Relaxed surfaces of IrBiSe (P213)

Miller indices refer to the conventional cell with roughly a = 6.3 Å. A slab's termination, or an adsorbate's site, needn't be the most stable one. Unless it was free, the lattice is the bulk crystal's, which may come from another functional.

A (100) slab with CO added as an adsorbate (Bi8CIr8OSe8), relaxed in r2SCAN with the first 16 atoms held:
26
Lattice="6.3449 0 0 0 6.3449 0 0 0 25.6237" pbc="T T F"
Bi 2.246 0.969 5.928
Se 0.764 4.067 6.134
Ir 6.294 6.266 6.862
Ir 2.931 3.28 7.133
Se 3.907 5.618 7.464
Bi 5.455 2.368 7.569
Se 2.374 2.313 9.223
Bi 0.838 5.452 9.187
Ir 3.249 0.053 9.875
Ir 0.052 3.023 10.044
Se 5.566 0.718 10.73
Bi 3.976 3.944 10.781
Bi 2.369 0.771 12.343
Se 0.779 3.89 12.393
Ir 6.293 6.195 13.08
Ir 3.096 3.226 13.248
Bi 5.5 2.274 13.91
Se 3.961 5.526 13.94
Se 2.407 2.39 15.576
Bi 0.791 5.44 15.567
Ir 0.014 2.98 16.253
Ir 3.278 6.331 16.301
Se 5.613 0.788 17.057
Bi 4.012 3.853 17.313
C 2.65 0.301 17.998
O 2.26 0.475 19.065

A (100) slab with NH3 added as an adsorbate (Bi8H3Ir8NSe8), relaxed in r2SCAN with the first 16 atoms held:
28
Lattice="6.3449 0 0 0 6.3449 0 0 0 25.6237" pbc="T T F"
Bi 2.246 0.969 5.928
Se 0.764 4.067 6.134
Ir 6.294 6.266 6.862
Ir 2.931 3.28 7.133
Se 3.907 5.618 7.464
Bi 5.455 2.368 7.569
Se 2.374 2.313 9.223
Bi 0.838 5.452 9.187
Ir 3.249 0.053 9.875
Ir 0.052 3.023 10.044
Se 5.566 0.718 10.73
Bi 3.976 3.944 10.781
Bi 2.369 0.771 12.343
Se 0.779 3.89 12.393
Ir 6.293 6.195 13.08
Ir 3.096 3.226 13.248
Bi 5.504 2.27 13.91
Se 3.957 5.536 13.952
Bi 0.836 5.423 15.541
Se 2.428 2.354 15.574
Ir 3.306 6.311 16.189
Ir 0.046 2.971 16.257
Se 5.604 0.762 17.037
Bi 4.044 3.914 17.239
H 1.806 1.14 18.092
N 2.588 0.486 18.15
H 3.326 0.92 18.7
H 2.258 6.015 18.658
